Relaxed surfaces of BiGaSnHfO8 (Imm2)

Miller indices refer to the conventional cell with roughly a = 6.8 Å, b = 6.8 Å, c = 6.4 Å. A slab's termination, or an adsorbate's site, needn't be the most stable one. Unless it was free, the lattice is the bulk crystal's, which may come from another functional.

A (010) slab with H added as an adsorbate (3 Bi, 3 Ga, 1 H, 3 Hf, 24 O and 3 Sn atoms, net moment 1 μB), relaxed in r2SCAN with the first 12 atoms held:
37
Lattice="6.3703 0 0 0 6.7686 0 0 0 24.45" pbc="T T F"
O 3.152 0.006 6.299
O 0.029 6.766 6.351
Hf 4.729 0 7.424
O 4.891 2.126 7.391
O 1.494 4.643 7.446
O 4.887 4.644 7.397
O 1.489 2.124 7.466
Sn 1.614 0.001 7.559
Bi 3.191 3.382 7.597
Ga 6.363 3.387 7.766
O 6.369 0 8.921
O 3.173 0 8.963
O 3.185 3.387 9.649
O 6.364 3.388 9.647
O 1.653 1.315 11.023
O 4.697 1.329 10.984
Hf 1.573 3.383 11.032
Sn 4.778 3.391 10.983
O 1.653 5.447 11.015
O 4.687 5.448 10.982
Ga 3.161 6.766 10.967
Bi 6.357 6.766 10.954
O 3.21 3.39 12.323
O 6.345 3.4 12.289
O 6.339 6.742 13.012
O 3.212 6.768 13.097
Ga 0.016 3.39 14.175
Sn 1.585 0.012 14.313
O 1.45 2.086 14.371
Bi 3.22 3.362 14.442
O 4.996 2.065 14.538
O 1.473 4.691 14.479
O 4.992 4.675 14.543
Hf 4.868 6.744 14.499
O 0.097 6.768 15.65
O 3.153 0.027 15.758
H 2.899 6.757 16.681

A (010) slab with H added as an adsorbate (3 Bi, 3 Ga, 1 H, 3 Hf, 24 O and 3 Sn atoms, net moment 1 μB), relaxed in r2SCAN with the first 12 atoms held:
37
Lattice="6.3703 0 0 0 6.7686 0 0 0 24.45" pbc="T T F"
O 3.152 0.006 6.299
O 0.029 6.766 6.351
Hf 4.729 0 7.424
O 4.891 2.126 7.391
O 1.494 4.643 7.446
O 4.887 4.644 7.397
O 1.489 2.124 7.466
Sn 1.614 0.001 7.559
Bi 3.191 3.382 7.597
Ga 6.363 3.387 7.766
O 6.369 0 8.921
O 3.173 0 8.963
O 3.189 3.372 9.657
O 6.365 3.379 9.658
Ga 3.154 6.764 10.925
Bi 6.359 6.753 10.947
O 1.635 1.319 11.011
O 4.708 1.333 10.998
Hf 1.597 3.376 11.044
Sn 4.77 3.391 11.004
O 1.647 5.435 10.961
O 4.69 5.442 10.951
O 6.354 3.458 12.285
O 3.201 3.393 12.42
O 3.155 6.723 12.926
O 6.34 6.67 13.003
Ga 6.304 3.323 14.13
Sn 1.573 0.14 14.234
O 1.369 2.139 14.312
Hf 4.66 6.667 14.402
O 5.015 1.957 14.512
O 5.001 4.646 14.536
Bi 3.278 3.248 14.628
O 1.288 4.77 14.751
O 3.071 0.041 15.553
O 0.012 0.026 15.659
H 1.204 4.895 15.71

A (010) slab with H added as an adsorbate (3 Bi, 3 Ga, 1 H, 3 Hf, 24 O and 3 Sn atoms, net moment 1 μB), relaxed in r2SCAN with the first 12 atoms held:
37
Lattice="6.3703 0 0 0 6.7686 0 0 0 24.45" pbc="T T F"
O 3.152 0.006 6.299
O 0.029 6.766 6.351
Hf 4.729 0 7.424
O 4.891 2.126 7.391
O 1.494 4.643 7.446
O 4.887 4.644 7.397
O 1.489 2.124 7.466
Sn 1.614 0.001 7.559
Bi 3.191 3.382 7.597
Ga 6.363 3.387 7.766
O 6.369 0 8.921
O 3.173 0 8.963
O 3.18 3.423 9.656
O 6.36 3.414 9.656
Ga 3.161 0.029 10.924
Bi 6.367 0.034 10.949
O 1.656 1.345 10.949
O 4.697 1.353 10.931
Hf 1.586 3.399 11.043
Sn 4.757 3.409 11.001
O 1.635 5.462 11.025
O 4.709 5.463 11.018
O 6.329 3.313 12.277
O 3.194 3.381 12.411
O 3.196 0.069 12.93
O 6.351 0.121 13.012
Ga 0.034 3.432 14.115
Sn 1.612 0.083 14.288
O 1.39 2.128 14.44
O 5.03 4.664 14.42
O 1.39 4.773 14.392
Hf 4.702 6.626 14.351
Bi 3.078 3.484 14.627
O 5.153 1.98 14.858
O 3.159 6.711 15.558
O 0.027 6.745 15.683
H 5.268 1.968 15.819

A (010) slab with H added as an adsorbate (3 Bi, 3 Ga, 1 H, 3 Hf, 24 O and 3 Sn atoms, net moment 1 μB), relaxed in r2SCAN with the first 12 atoms held:
37
Lattice="6.3703 0 0 0 6.7686 0 0 0 24.45" pbc="T T F"
O 3.152 0.006 6.299
O 0.029 6.766 6.351
Hf 4.729 0 7.424
O 4.891 2.126 7.391
O 1.494 4.643 7.446
O 4.887 4.644 7.397
O 1.489 2.124 7.466
Sn 1.614 0.001 7.559
Bi 3.191 3.382 7.597
Ga 6.363 3.387 7.766
O 6.369 0 8.921
O 3.173 0 8.963
O 6.357 3.384 9.643
O 3.187 3.384 9.65
Ga 3.159 6.765 10.939
Bi 6.363 0.002 10.965
O 1.645 1.325 10.996
O 4.703 1.33 10.98
Hf 1.57 3.386 11.016
Sn 4.771 3.387 10.985
O 1.641 5.444 10.983
O 4.704 5.442 10.969
O 3.193 3.396 12.344
O 6.342 3.398 12.273
O 3.181 6.744 12.959
O 6.342 6.751 13.048
Ga 6.345 3.372 14.138
Sn 1.591 0 14.314
O 1.412 2.073 14.38
Hf 4.661 6.759 14.431
O 4.947 2.058 14.458
Bi 3.18 3.372 14.47
O 1.407 4.679 14.457
O 4.963 4.68 14.531
O 3.111 6.758 15.611
O 0.026 0.015 15.735
H 0.149 6.043 16.336

A (010) slab (3 Bi, 3 Ga, 3 Hf, 24 O and 3 Sn atoms), relaxed in r2SCAN with the first 12 atoms held:
36
Lattice="6.3703 0 0 0 6.7686 0 0 0 24.45" pbc="T T F"
O 3.152 0.006 6.299
O 0.029 6.766 6.351
Hf 4.729 0 7.424
O 4.891 2.126 7.391
O 1.494 4.643 7.446
O 4.887 4.644 7.397
O 1.489 2.124 7.466
Sn 1.614 0.001 7.559
Bi 3.191 3.382 7.597
Ga 6.363 3.387 7.766
O 6.369 0 8.921
O 3.173 0 8.963
O 3.191 3.387 9.647
O 6.352 3.389 9.638
Ga 3.155 0.002 10.973
Bi 6.365 0.003 10.973
O 1.647 1.338 10.973
O 4.701 1.342 10.972
Hf 1.552 3.387 10.973
Sn 4.782 3.388 10.973
O 1.647 5.436 10.974
O 4.701 5.433 10.974
O 3.191 3.387 12.299
O 6.352 3.388 12.309
O 3.173 -0.001 12.983
O 6.369 0.004 13.026
Ga 6.364 3.389 14.181
Bi 3.19 3.387 14.349
Sn 1.614 0.005 14.387
Hf 4.729 0.003 14.523
O 1.49 2.128 14.487
O 1.494 4.647 14.494
O 4.891 2.129 14.555
O 4.888 4.646 14.554
O 3.152 0.012 15.648
O 0.029 6.767 15.596
